Relaxed structures from a DFT study of a Si dangling bond (backed by three O) near the interface of nitrided SiO2 on Si(110)

They can include metastable forms and reference structures, such as a clean host or a free molecule. Learned potentials proposed many of the starting structures, and made any amorphous part.

A periodic cell (H7N16O136Si310, charge +1), relaxed in HSE06:
469
Lattice="10.8886 11.5491 0 -10.8886 11.5491 0 -0.726 -0.4287 31.4864" pbc="T T T"
Si 1.33 7.78 0.554
Si 1.315 19.327 0.551
Si 2.537 5.654 0.705
Si 2.527 17.201 0.695
Si -4.211 7.5 0.942
Si 6.677 7.499 0.943
Si -8.084 9.533 0.894
Si 2.811 9.54 0.899
Si -4.354 11.326 0.939
Si 6.536 11.337 0.942
Si -3.155 13.316 0.877
Si 7.734 13.326 0.876
Si -2.929 17.067 0.95
Si -2.927 5.523 0.952
Si -9.635 11.356 0.996
Si 1.253 11.355 0.999
Si 1.079 3.868 1.097
Si -2.92 9.453 1.051
Si 7.961 9.457 1.053
Si -8.536 13.447 1.077
Si 2.352 13.446 1.079
Si 1.074 15.414 1.095
Si -4.388 15.251 1.172
Si 6.497 15.259 1.172
Si -0.106 7.62 2.614
Si -0.112 19.168 2.614
Si -1.573 1.784 2.702
Si 3.832 5.716 2.747
Si -1.574 13.327 2.703
Si 3.828 17.266 2.739
Si -1.536 5.72 2.828
Si -1.54 17.266 2.826
Si -0.287 3.756 2.938
Si -5.589 7.543 2.857
Si 5.302 7.544 2.861
Si -6.93 9.474 2.905
Si -1.524 9.498 2.917
Si 3.964 9.478 2.909
Si -5.674 11.428 2.88
Si -0.159 11.422 2.889
Si 5.216 11.434 2.883
Si 10.729 11.425 2.885
Si -7.096 13.325 2.948
Si -0.291 15.301 2.936
Si -1.526 21.05 2.915
Si 3.791 13.328 2.951
Si -5.786 15.291 2.99
Si 5.101 15.294 2.991
Si 2.489 5.674 4.691
Si 1.138 7.591 4.657
Si -2.915 13.357 4.677
Si 7.975 13.361 4.677
Si 2.486 17.223 4.685
Si 1.136 19.14 4.655
Si 1.149 3.729 4.793
Si -2.912 5.686 4.755
Si -4.276 7.581 4.793
Si 6.615 7.581 4.796
Si -8.381 9.493 4.756
Si -2.915 9.5 4.809
Si 2.511 9.493 4.758
Si 7.974 9.502 4.809
Si -9.736 11.425 4.824
Si -4.265 11.438 4.761
Si 1.154 11.424 4.826
Si 6.626 11.442 4.763
Si -4.276 15.295 4.782
Si 1.147 15.278 4.79
Si 6.613 15.298 4.783
Si -2.913 17.234 4.755
Si -8.398 13.346 4.869
Si 2.489 13.346 4.871
Si -1.569 1.814 6.635
Si 3.872 5.659 6.624
Si -0.209 7.588 6.622
Si -1.57 13.361 6.634
Si 3.87 17.208 6.62
Si -0.21 19.137 6.621
Si -0.207 3.737 6.7
Si -1.561 5.662 6.682
Si -5.659 7.582 6.685
Si 5.232 7.583 6.688
Si -7.012 9.508 6.675
Si -1.572 9.504 6.727
Si 3.879 9.509 6.677
Si -5.639 11.429 6.687
Si -0.221 11.427 6.718
Si 5.251 11.43 6.688
Si 10.667 11.429 6.717
Si -6.99 13.361 6.737
Si 3.899 13.362 6.739
Si -5.635 15.292 6.698
Si -0.208 15.285 6.698
Si 5.253 15.294 6.698
Si -1.562 17.209 6.681
Si -1.572 21.054 6.727
Si 1.165 3.733 8.603
Si -2.921 5.665 8.609
Si 2.518 5.66 8.557
Si -4.294 7.58 8.606
Si 1.157 7.585 8.557
Si 6.596 7.58 8.608
Si -8.375 9.511 8.593
Si -2.934 9.502 8.639
Si 2.516 9.511 8.594
Si 7.955 9.503 8.64
Si -9.729 11.437 8.62
Si -4.288 11.429 8.621
Si 1.16 11.436 8.621
Si 6.601 11.431 8.622
Si -8.363 13.357 8.646
Si -2.929 13.357 8.57
Si 2.526 13.357 8.646
Si 7.96 13.359 8.57
Si -4.281 15.289 8.61
Si 1.164 15.281 8.601
Si 6.607 15.29 8.61
Si -2.922 17.213 8.609
Si 2.516 17.209 8.554
Si 1.156 19.134 8.556
Si -1.559 1.808 10.494
Si -0.197 3.733 10.511
Si -1.555 5.662 10.531
Si 3.874 5.66 10.486
Si -5.659 7.584 10.514
Si -0.195 7.588 10.504
Si 5.231 7.585 10.517
Si -7.016 9.508 10.516
Si 3.874 9.509 10.517
Si -11.09 11.433 10.534
Si -0.201 11.431 10.535
Si -1.559 13.354 10.493
Si -5.651 15.286 10.515
Si -0.199 15.28 10.509
Si 5.236 15.287 10.514
Si -1.556 17.211 10.531
Si 3.872 17.21 10.483
Si -0.197 19.137 10.503
Si -1.561 9.508 10.553
Si -5.651 11.427 10.553
Si 5.239 11.428 10.554
Si -7.002 13.356 10.564
Si 3.886 13.356 10.565
Si -1.561 21.058 10.553
Si 1.164 3.726 12.426
Si -2.931 5.668 12.449
Si 2.517 5.663 12.407
Si -4.288 7.593 12.424
Si 1.158 7.59 12.438
Si 6.602 7.593 12.428
Si -8.364 9.515 12.444
Si 2.526 9.514 12.445
Si -2.932 13.346 12.407
Si 7.957 13.35 12.407
Si -4.278 15.276 12.415
Si 1.163 15.273 12.422
Si 6.609 15.278 12.414
Si -2.932 17.217 12.449
Si 2.515 17.212 12.404
Si 1.157 19.139 12.438
Si -2.921 9.508 12.48
Si 7.967 9.51 12.482
Si -9.727 11.434 12.452
Si -4.285 11.429 12.482
Si 1.163 11.433 12.454
Si 6.605 11.432 12.483
Si -8.359 13.347 12.489
Si 2.529 13.346 12.49
Si -1.598 1.783 14.338
Si -0.264 3.721 14.286
Si 3.923 5.662 14.293
Si -5.63 7.608 14.345
Si 5.26 7.608 14.35
Si -6.976 9.54 14.349
Si 3.916 9.541 14.349
Si -1.598 13.325 14.336
Si -5.66 15.262 14.306
Si -0.269 15.266 14.279
Si 5.227 15.263 14.305
Si 3.92 17.211 14.289
Si -1.576 5.666 14.38
Si -0.206 7.591 14.372
Si -1.558 9.516 14.409
Si -11.102 11.435 14.358
Si -0.21 11.43 14.36
Si -7.001 13.328 14.428
Si 3.886 13.329 14.43
Si -1.574 17.214 14.377
Si -0.208 19.141 14.372
Si -1.557 21.068 14.409
Si -5.594 11.429 14.459
Si 5.296 11.431 14.459
Si 1.124 3.736 16.14
Si 2.505 5.629 16.14
Si 1.117 15.282 16.13
Si 2.496 17.173 16.133
Si -4.204 7.634 16.22
Si 1.278 7.611 16.201
Si 6.689 7.634 16.226
Si -8.346 9.572 16.244
Si 2.551 9.569 16.247
Si -4.297 15.245 16.192
Si 6.586 15.247 16.192
Si 1.276 19.159 16.201
Si -2.974 5.646 16.289
Si -9.809 11.419 16.316
Si 1.083 11.415 16.32
Si -2.94 13.339 16.274
Si 7.947 13.345 16.275
Si -8.466 13.361 16.294
Si 2.419 13.359 16.297
Si -2.971 17.194 16.287
Si -2.813 9.519 16.41
Si 8.074 9.522 16.411
Si -4.273 11.383 16.464
Si 6.615 11.388 16.463
Si 3.924 17.191 17.947
Si 3.938 5.646 17.954
Si -5.676 7.57 17.991
Si 5.233 7.572 18.011
Si -0.16 3.779 18.062
Si -1.451 5.71 18.062
Si 0.009 7.508 18.131
Si -5.659 15.265 18.072
Si -0.168 15.326 18.052
Si 5.22 15.263 18.074
Si -1.456 17.26 18.066
Si 0.004 19.058 18.132
Si -1.568 1.882 18.169
Si -7.103 9.39 18.228
Si 3.798 9.387 18.231
Si -7.141 13.336 18.22
Si 3.741 13.331 18.226
Si -1.566 13.423 18.168
Si -0.261 -0.053 18.294
Si -5.808 11.453 18.333
Si -0.259 11.486 18.298
Si 5.082 11.454 18.333
Si -1.404 9.383 18.364
Si -1.4 20.938 18.361
O 0.928 3.976 19.3
O 0.933 15.524 19.282
O -4.566 15.564 19.309
O 6.315 15.556 19.303
H -2.428 1.947 19.383
O 3.214 5.828 19.423
O -8.142 8.916 19.439
O 2.763 8.908 19.441
H -2.426 13.494 19.382
O 3.195 17.385 19.415
O -4.968 7.475 19.469
O 5.956 7.485 19.494
O -10.183 11.806 19.588
O 0.704 11.798 19.596
O -1.816 5.934 19.68
N 0.658 7.095 19.748
O -2.261 9.037 19.735
O -1.826 17.491 19.692
O -2.25 20.579 19.748
N 0.645 18.655 19.76
O -5.275 11.952 19.867
O 5.62 11.953 19.865
N -7.733 12.979 19.878
N 3.154 12.963 19.888
Si 1.854 8.075 20.515
Si 1.857 19.628 20.524
Si -9.232 12.611 20.606
Si 1.656 12.595 20.618
Si -0.605 6.343 20.715
Si -0.602 17.89 20.71
Si -6.286 12.839 20.823
Si 4.609 12.838 20.826
Si 1.039 3.919 20.92
Si 1.06 15.458 20.893
Si -4.902 15.587 20.896
Si 5.986 15.587 20.894
Si 3.44 5.683 21.018
Si -4.978 7.138 21.039
Si 3.446 17.24 21.008
Si 5.907 7.139 21.058
O -5.94 14.392 21.116
O 4.942 14.393 21.115
O 0.9 2.346 21.274
N -5.706 5.55 21.31
Si -2.349 8.46 21.252
O 0.9 13.895 21.269
N -5.701 17.101 21.327
Si -2.342 20.016 21.257
O 2.501 4.434 21.44
O 1.111 9.236 21.376
O 2.503 15.987 21.431
O 1.099 20.78 21.39
O -3.467 7.321 21.497
N -0.228 4.893 21.591
N -0.225 16.424 21.576
O -3.472 18.886 21.572
O -3.569 3.563 21.697
N 2.828 7.168 21.677
O -1.057 7.576 21.677
O -3.568 15.121 21.713
N 2.826 18.718 21.678
O -1.075 19.093 21.718
O -8.873 11.66 21.849
O -5.741 8.295 21.885
O 5.149 8.291 21.918
O 1.993 11.662 21.88
O 8.312 9.749 22.191
O -2.604 9.763 22.151
O -6.231 12.212 22.306
O 4.672 12.203 22.306
O -2.662 12.453 22.309
O 8.25 12.462 22.311
Si -9.167 10.232 22.488
Si 1.699 10.222 22.502
Si -3.084 2.433 22.776
Si -7.081 8.129 22.768
Si 3.786 8.131 22.768
Si -3.109 13.959 22.773
O -7.809 9.545 23.033
O 3.069 9.544 23.045
Si -2.856 11.018 23.106
Si 8.054 11.042 23.112
Si -0.857 15.989 23.109
Si -0.887 4.516 23.152
O -1.715 3.108 23.341
O -1.727 14.638 23.346
O -1.915 5.66 23.645
O -1.956 17.142 23.602
O 0.66 10.414 23.686
O -10.203 10.466 23.674
O -4.361 11.041 23.712
O 6.549 11.044 23.716
Si -5.389 12.296 23.683
Si 5.517 12.305 23.68
O -4.417 13.646 23.73
O 6.489 13.646 23.723
O 0.464 4.476 24.058
O 0.434 16.034 24.07
O -6.667 7.579 24.237
O 4.212 7.578 24.248
O -1.84 10.858 24.34
O 9.07 10.864 24.35
O -4.156 6.824 24.529
Si -2.656 18.152 24.532
O -4.193 18.335 24.526
Si -0.353 10.603 24.897
O -6.474 12.204 24.89
O 4.43 12.213 24.886
Si -0.315 22.222 24.886
Si -2.743 6.142 24.955
Si -5.576 6.983 25.282
Si 5.248 6.996 25.326
Si 0.905 5.169 25.439
O 0.778 6.801 25.419
O 0.762 18.359 25.394
Si 0.892 16.716 25.455
O -1.829 18.951 25.571
O 0.051 0.437 25.747
O -6.127 5.539 25.695
O 4.796 5.533 25.729
O -1.857 7.272 25.69
O 0.033 11.929 25.745
O 2.379 4.624 25.844
H -3.021 5.004 25.839
O -0.229 9.282 25.827
O -0.171 20.883 25.811
O 2.352 16.171 25.85
Si -0.312 19.326 26.148
Si -0.385 7.706 26.16
O -5.891 10.13 26.329
O 4.973 10.13 26.322
Si -6.754 11.468 26.308
Si 4.135 11.491 26.306
O -0.252 4.723 26.479
O -0.289 16.308 26.485
Si 3.796 4.677 26.649
Si 3.797 16.242 26.633
O -5.356 7.738 26.708
O 5.577 7.765 26.702
O -8.275 11.017 26.705
O 2.614 11.06 26.712
O 4.629 14.867 26.849
O -6.241 14.862 26.855
Si -0.449 12.328 27.235
Si -0.429 0.799 27.251
O -1.925 11.672 27.392
O 8.982 11.685 27.383
O -0.451 2.37 27.532
Si -5.269 9.165 27.452
Si 5.62 9.204 27.458
O -6.214 12.387 27.506
O 4.709 12.394 27.5
O -0.491 13.915 27.46
O -3.747 9.647 27.691
O 7.147 9.681 27.668
O -0.339 19.038 27.724
O -0.278 7.46 27.754
Si -0.225 15.451 27.849
Si -0.203 3.925 27.865
O 3.546 5.338 28.104
Si -8.991 10.703 28.142
Si 1.895 10.735 28.147
Si -6.058 13.855 28.116
Si 4.834 13.868 28.112
O 3.519 16.882 28.095
O -10.265 11.673 28.282
O 0.619 11.706 28.286
O -9.428 9.163 28.386
O 1.476 9.197 28.406
Si -2.688 10.644 28.379
Si 8.206 10.673 28.375
O 1.249 4.175 28.501
O 1.234 15.672 28.476
O -1.304 4.539 28.873
O -6.099 9.188 28.869
O 4.797 9.209 28.871
O -1.318 16.069 28.864
Si 0.682 7.888 28.978
O -1.544 9.726 29.046
O -4.697 13.82 28.984
O 6.19 13.846 28.988
Si 0.644 19.426 28.971
O -1.555 21.284 29.042
Si 2.298 5.225 29.148
O -7.258 14.279 29.088
O 3.629 14.273 29.089
Si 2.269 16.741 29.125
O 1.666 18.221 29.215
O 1.75 6.724 29.262
O -7.936 11.013 29.341
O 2.964 11.046 29.338
O -3.448 11.542 29.483
O 7.44 11.567 29.471
O -2.304 2.405 29.819
O -2.305 13.938 29.816
Si -3.645 13.067 29.994
Si 7.242 13.091 29.993
Si -6.902 9.972 30.059
Si 3.986 9.998 30.062
Si -1.772 3.859 30.262
Si -1.779 15.392 30.261
N -0.11 8.027 30.515
H -8.174 12.533 30.527
H 2.709 12.537 30.526
N -0.134 19.574 30.506
Si -1.218 9.342 30.576
Si -7.462 14.664 30.645
Si 3.422 14.665 30.643
Si -1.23 20.901 30.575
N 2.635 4.657 30.727
N 2.612 16.199 30.711
O -2.83 4.815 31.018
O -7.792 9.037 31.047
O -5.918 10.84 30.992
O 4.98 10.858 30.989
O -2.834 16.354 31.013
O 3.102 9.063 31.051
O -0.509 3.552 31.192
H -5.803 7.113 31.216
H 5.082 7.114 31.219
N -8.263 13.287 31.2
N 2.628 13.287 31.203
O -0.511 15.095 31.185
O -2.608 8.941 31.265
O -0.561 10.66 31.262
O -6.015 14.911 31.294
O 4.862 14.931 31.3
O -2.622 20.504 31.259
O -0.562 22.212 31.258

A periodic cell (H7N16O136Si310, net moment 1 μB), relaxed in HSE06:
469
Lattice="10.8886 11.5491 0 -10.8886 11.5491 0 -0.726 -0.4287 31.4864" pbc="T T T"
Si 1.33 7.777 0.549
Si 1.329 19.326 0.547
Si 2.539 5.65 0.697
Si 2.538 17.199 0.696
Si -2.924 5.516 0.949
Si -4.209 7.495 0.942
Si 6.68 7.495 0.942
Si -8.075 9.535 0.895
Si 2.814 9.535 0.896
Si -4.349 11.328 0.939
Si 6.54 11.329 0.939
Si -3.15 13.316 0.876
Si 7.738 13.317 0.875
Si -2.924 17.064 0.949
Si -9.633 11.352 0.997
Si 1.256 11.352 0.997
Si 1.082 3.865 1.096
Si -2.92 9.45 1.052
Si 7.968 9.45 1.052
Si -8.534 13.444 1.076
Si 2.355 13.444 1.075
Si 1.081 15.414 1.096
Si -4.384 15.249 1.175
Si 6.504 15.25 1.174
Si -0.104 7.617 2.611
Si -0.104 19.166 2.611
Si -1.571 1.779 2.701
Si 3.833 5.713 2.742
Si -1.57 13.328 2.701
Si 3.833 17.263 2.741
Si -1.534 5.716 2.825
Si -1.534 17.266 2.825
Si -0.285 3.751 2.937
Si -5.585 7.541 2.858
Si 5.304 7.541 2.858
Si -6.925 9.475 2.907
Si -1.521 9.496 2.916
Si 3.965 9.475 2.908
Si -5.669 11.428 2.881
Si -0.156 11.421 2.887
Si 5.219 11.429 2.881
Si 10.732 11.421 2.887
Si -7.094 13.324 2.948
Si 3.794 13.324 2.948
Si -0.285 15.3 2.937
Si -1.521 21.045 2.916
Si -5.784 15.289 2.991
Si 5.105 15.29 2.991
Si 2.49 5.672 4.687
Si 1.139 7.589 4.655
Si -2.911 13.358 4.676
Si 7.978 13.358 4.676
Si 2.49 17.222 4.687
Si 1.139 19.138 4.655
Si 1.15 3.727 4.792
Si -2.91 5.684 4.753
Si -4.273 7.58 4.794
Si 6.616 7.58 4.794
Si -8.377 9.491 4.756
Si -2.912 9.5 4.808
Si 2.512 9.491 4.756
Si 7.976 9.5 4.808
Si -9.733 11.423 4.825
Si -4.261 11.439 4.762
Si 1.155 11.423 4.826
Si 6.628 11.439 4.762
Si -4.274 15.295 4.783
Si 1.15 15.277 4.792
Si 6.615 15.295 4.782
Si -2.91 17.233 4.753
Si -8.396 13.344 4.869
Si 2.492 13.345 4.869
Si -1.568 1.812 6.634
Si 3.872 5.658 6.622
Si -0.208 7.587 6.621
Si -1.568 13.361 6.634
Si 3.872 17.207 6.621
Si -0.208 19.136 6.62
Si -0.206 3.736 6.699
Si -1.561 5.66 6.681
Si -5.656 7.582 6.686
Si 5.232 7.582 6.686
Si -7.009 9.508 6.676
Si -1.571 9.504 6.727
Si 3.879 9.508 6.676
Si -5.637 11.429 6.687
Si -0.219 11.427 6.718
Si 5.252 11.429 6.687
Si 10.669 11.427 6.717
Si -6.989 13.36 6.738
Si 3.9 13.361 6.738
Si -5.633 15.292 6.698
Si -0.206 15.285 6.698
Si 5.255 15.293 6.698
Si -1.561 17.209 6.681
Si -1.571 21.053 6.727
Si 1.165 3.732 8.602
Si -2.921 5.664 8.608
Si 2.518 5.66 8.555
Si -4.293 7.58 8.606
Si 1.157 7.585 8.557
Si 6.596 7.58 8.607
Si -8.373 9.511 8.592
Si -2.933 9.502 8.639
Si 2.515 9.511 8.593
Si 7.955 9.503 8.639
Si -9.729 11.437 8.62
Si -4.287 11.43 8.621
Si 1.16 11.437 8.621
Si 6.601 11.43 8.621
Si -8.362 13.357 8.646
Si -2.928 13.358 8.57
Si 2.527 13.357 8.646
Si 7.96 13.358 8.57
Si -4.281 15.289 8.61
Si 1.165 15.281 8.602
Si 6.608 15.289 8.61
Si -2.921 17.213 8.608
Si 2.518 17.209 8.555
Si 1.157 19.134 8.556
Si -1.559 1.807 10.494
Si -0.198 3.732 10.511
Si -1.556 5.662 10.53
Si 3.872 5.661 10.485
Si -5.659 7.585 10.515
Si -0.196 7.588 10.504
Si 5.23 7.585 10.515
Si -7.016 9.509 10.516
Si 3.872 9.509 10.516
Si -11.09 11.433 10.534
Si -0.202 11.433 10.535
Si -1.559 13.356 10.494
Si -5.652 15.287 10.515
Si -0.198 15.281 10.51
Si 5.236 15.287 10.515
Si -1.556 17.211 10.53
Si 3.871 17.21 10.484
Si -0.196 19.137 10.503
Si -1.562 9.509 10.553
Si -5.651 11.428 10.553
Si 5.238 11.428 10.553
Si -7.003 13.357 10.565
Si 3.885 13.357 10.565
Si -1.562 21.058 10.553
Si 1.161 3.726 12.426
Si -2.933 5.669 12.449
Si 2.514 5.664 12.406
Si -4.289 7.594 12.425
Si 1.155 7.591 12.439
Si 6.6 7.594 12.425
Si -8.365 9.515 12.443
Si 2.524 9.515 12.444
Si -2.934 13.349 12.406
Si 7.955 13.349 12.406
Si -4.281 15.278 12.415
Si 1.161 15.275 12.425
Si 6.608 15.278 12.415
Si -2.933 17.218 12.449
Si 2.514 17.213 12.406
Si 1.155 19.14 12.438
Si -2.923 9.51 12.48
Si 7.966 9.51 12.48
Si -9.728 11.434 12.453
Si -4.286 11.432 12.483
Si 1.16 11.434 12.454
Si 6.602 11.432 12.483
Si -8.361 13.347 12.49
Si 2.528 13.347 12.49
Si -1.601 1.781 14.336
Si -0.27 3.72 14.284
Si 3.919 5.663 14.291
Si -5.631 7.609 14.345
Si 5.258 7.609 14.346
Si -6.976 9.542 14.347
Si 3.913 9.542 14.348
Si -1.601 13.33 14.336
Si -5.663 15.264 14.306
Si -0.269 15.269 14.284
Si 5.226 15.264 14.306
Si 3.919 17.212 14.291
Si -1.578 5.666 14.379
Si -0.21 7.593 14.373
Si -1.561 9.52 14.409
Si -11.103 11.434 14.358
Si -0.215 11.434 14.359
Si -7.004 13.33 14.43
Si 3.884 13.33 14.431
Si -1.578 17.215 14.379
Si -0.21 19.142 14.372
Si -1.561 21.069 14.409
Si -5.595 11.432 14.46
Si 5.294 11.432 14.459
Si 1.116 3.735 16.138
Si 2.494 5.627 16.134
Si 1.116 15.284 16.137
Si 2.494 17.176 16.134
Si -4.204 7.636 16.22
Si 1.273 7.613 16.201
Si 6.685 7.635 16.221
Si -8.347 9.574 16.241
Si 2.542 9.574 16.241
Si -4.303 15.247 16.193
Si 6.585 15.247 16.193
Si 1.274 19.163 16.201
Si -2.975 5.647 16.288
Si -9.811 11.42 16.318
Si 1.077 11.42 16.319
Si -2.944 13.344 16.275
Si 7.944 13.344 16.274
Si -8.47 13.362 16.297
Si 2.418 13.362 16.297
Si -2.974 17.196 16.288
Si -2.815 9.522 16.411
Si 8.073 9.522 16.411
Si -4.277 11.387 16.465
Si 6.612 11.387 16.465
Si 3.923 5.642 17.948
Si 3.923 17.191 17.947
Si -5.677 7.57 17.991
Si 5.212 7.57 17.992
Si -0.168 3.781 18.062
Si -1.453 5.715 18.063
Si 0.006 7.513 18.135
Si -5.668 15.264 18.074
Si -0.167 15.33 18.061
Si 5.22 15.263 18.075
Si -1.453 17.264 18.062
Si 0.006 19.062 18.134
Si -1.57 1.881 18.168
Si -7.102 9.39 18.225
Si 3.786 9.39 18.225
Si -7.15 13.335 18.228
Si 3.737 13.333 18.229
Si -1.569 13.43 18.168
Si -0.263 -0.055 18.298
Si -5.813 11.455 18.335
Si -0.263 11.493 18.299
Si 5.076 11.454 18.335
Si -1.405 9.389 18.366
Si -1.405 20.938 18.366
O 0.92 3.978 19.297
O 0.923 15.525 19.296
O -4.572 15.564 19.301
O 6.315 15.562 19.301
H -2.435 1.946 19.378
O 3.199 5.829 19.413
O -8.139 8.912 19.429
O 2.749 8.911 19.429
H -2.434 13.496 19.379
O 3.2 17.379 19.413
O -4.97 7.476 19.468
O 5.917 7.479 19.469
O -10.187 11.809 19.59
O 0.701 11.807 19.593
O -1.821 5.941 19.679
N 0.652 7.101 19.748
O -2.265 9.044 19.734
O -1.82 17.49 19.678
N 0.653 18.65 19.747
O -2.265 20.594 19.734
O -5.278 11.954 19.865
O 5.612 11.954 19.865
N -7.74 12.969 19.884
N 3.149 12.965 19.886
Si 1.854 8.078 20.518
Si 1.854 19.627 20.518
Si -9.24 12.609 20.618
Si 1.648 12.606 20.621
Si -0.61 6.35 20.717
Si -0.609 17.899 20.715
Si -6.288 12.843 20.827
Si 4.602 12.841 20.828
Si 1.034 3.925 20.919
Si 1.037 15.473 20.917
Si -4.905 15.592 20.894
Si 5.984 15.59 20.894
Si 3.438 5.689 21.011
Si -4.983 7.142 21.041
Si 5.905 7.142 21.042
Si 3.439 17.238 21.011
O -5.951 14.399 21.101
O 4.937 14.397 21.103
O 0.893 2.352 21.272
N -5.708 5.553 21.31
Si -2.354 8.473 21.255
O 0.894 13.901 21.272
N -5.709 17.102 21.309
Si -2.353 20.021 21.255
O 2.496 4.44 21.432
O 1.108 9.242 21.374
O 2.498 15.988 21.431
O 1.107 20.791 21.373
O -3.471 7.332 21.495
O -3.47 18.88 21.494
N -0.235 4.897 21.589
N -0.232 16.445 21.586
O -3.574 3.564 21.697
N 2.827 7.173 21.671
O -1.062 7.584 21.676
O -3.574 15.115 21.697
N 2.826 18.721 21.671
O -1.061 19.133 21.675
O -5.745 8.3 21.884
O 5.144 8.299 21.887
O -8.896 11.666 21.87
O 1.988 11.665 21.876
O -2.604 9.78 22.148
O 8.285 9.777 22.15
O -6.229 12.219 22.308
O 4.663 12.215 22.308
O -2.651 12.471 22.321
O 8.239 12.467 22.321
Si -9.181 10.226 22.498
Si 1.706 10.223 22.502
Si -3.092 2.434 22.782
Si -7.087 8.132 22.767
Si 3.802 8.13 22.769
Si -3.093 13.986 22.783
O -7.811 9.548 23.029
O 3.077 9.547 23.031
Si -2.848 11.036 23.109
Si 8.042 11.033 23.112
Si -0.89 16.07 23.149
Si -0.894 4.521 23.152
O -1.725 3.117 23.345
O -1.725 14.67 23.345
O -1.919 5.67 23.641
O -1.911 17.23 23.629
O -10.216 10.425 23.686
O 0.671 10.415 23.691
O -4.354 11.055 23.715
O 6.537 11.053 23.719
Si -5.38 12.313 23.684
Si 5.51 12.311 23.685
O -4.414 13.66 23.727
O 6.476 13.658 23.727
O 0.457 4.481 24.056
O 0.459 16.031 24.056
O -6.669 7.579 24.234
O 4.22 7.576 24.236
O -1.831 10.856 24.341
O 9.06 10.854 24.343
O -4.156 6.837 24.526
O -4.157 18.384 24.525
Si -0.344 10.607 24.899
O -6.468 12.219 24.89
O 4.421 12.218 24.89
Si -0.338 22.164 24.898
Si -2.745 6.153 24.952
Si -2.735 17.707 24.954
Si -5.578 6.989 25.281
Si 5.31 6.986 25.285
Si 0.904 5.169 25.439
O 0.774 6.802 25.42
Si 0.903 16.719 25.439
O 0.776 18.352 25.42
O 0.04 0.393 25.748
O -6.113 5.543 25.7
O 4.778 5.539 25.702
O -1.858 7.282 25.687
O -1.853 18.867 25.663
O 2.369 4.615 25.848
H -3.023 5.015 25.836
O -0.224 9.286 25.831
O 0.04 11.932 25.751
O 2.367 16.165 25.849
O -0.203 20.846 25.834
Si -0.385 7.71 26.158
Si -0.377 19.27 26.154
O -5.895 10.137 26.324
O 4.992 10.138 26.326
Si -6.748 11.484 26.308
Si 4.14 11.485 26.308
O -0.255 4.724 26.48
O -0.26 16.276 26.477
Si 3.802 4.692 26.632
Si 3.802 16.244 26.631
O -5.357 7.747 26.706
O 5.53 7.747 26.708
O -8.267 11.043 26.716
O 2.621 11.045 26.717
O -6.245 14.869 26.853
O 4.646 14.873 26.853
Si -0.438 0.779 27.242
Si -0.439 12.326 27.242
Si -5.272 9.175 27.446
Si 5.617 9.176 27.447
O -1.92 11.678 27.395
O 8.969 11.678 27.393
O -0.461 2.357 27.507
O -6.188 12.393 27.506
O 4.701 12.396 27.504
O -0.461 13.905 27.5
O -3.749 9.656 27.687
O 7.14 9.657 27.686
O -0.291 19.016 27.75
O -0.288 7.463 27.754
Si -0.207 3.907 27.854
Si -0.21 15.456 27.85
O 3.536 5.332 28.099
Si -8.987 10.718 28.147
Si 1.901 10.72 28.148
Si -6.048 13.867 28.11
Si 4.84 13.869 28.109
O 3.534 16.883 28.098
O -10.269 11.678 28.288
O 0.62 11.68 28.29
O -9.402 9.178 28.412
O 1.486 9.18 28.412
Si -2.689 10.651 28.376
Si 8.2 10.652 28.375
O 1.242 4.149 28.504
O 1.24 15.697 28.5
O -1.308 4.52 28.866
O -6.096 9.202 28.869
O 4.793 9.203 28.87
O -1.309 16.067 28.865
Si 0.68 7.877 28.974
O -1.551 9.726 29.048
O -4.691 13.836 28.988
O 6.197 13.839 28.988
Si 0.676 19.427 28.973
O -1.552 21.277 29.047
Si 2.292 5.207 29.136
O -7.25 14.273 29.091
O 3.638 14.274 29.09
Si 2.288 16.756 29.134
O 1.728 6.7 29.266
O -7.929 11.037 29.346
O 2.961 11.038 29.347
O 1.722 18.247 29.264
O -3.449 11.547 29.482
O 7.439 11.549 29.48
O -2.297 2.388 29.828
O -2.296 13.935 29.829
Si -3.642 13.073 29.99
Si 7.246 13.075 29.989
Si -6.899 9.988 30.056
Si 3.99 9.989 30.057
Si -1.771 3.847 30.257
Si -1.771 15.395 30.257
N -0.112 8.025 30.514
H -8.169 12.529 30.528
H 2.719 12.529 30.528
N -0.114 19.574 30.513
Si -1.219 9.34 30.574
Si -7.459 14.66 30.644
Si 3.429 14.661 30.643
Si -1.22 20.89 30.573
N 2.633 4.649 30.722
N 2.631 16.198 30.72
O -2.83 4.804 31.015
O -5.91 10.85 30.992
O 4.978 10.851 30.993
O -2.83 16.352 31.015
O -7.781 9.054 31.054
O 3.108 9.055 31.055
O -0.508 3.552 31.194
H -5.804 7.11 31.218
H 5.085 7.109 31.218
N -8.259 13.283 31.201
N 2.63 13.283 31.201
O -0.508 15.102 31.193
O -2.607 8.937 31.268
O -0.563 10.656 31.265
O -6.017 14.912 31.302
O 4.871 14.914 31.302
O -2.608 20.488 31.268
O -0.563 22.206 31.265
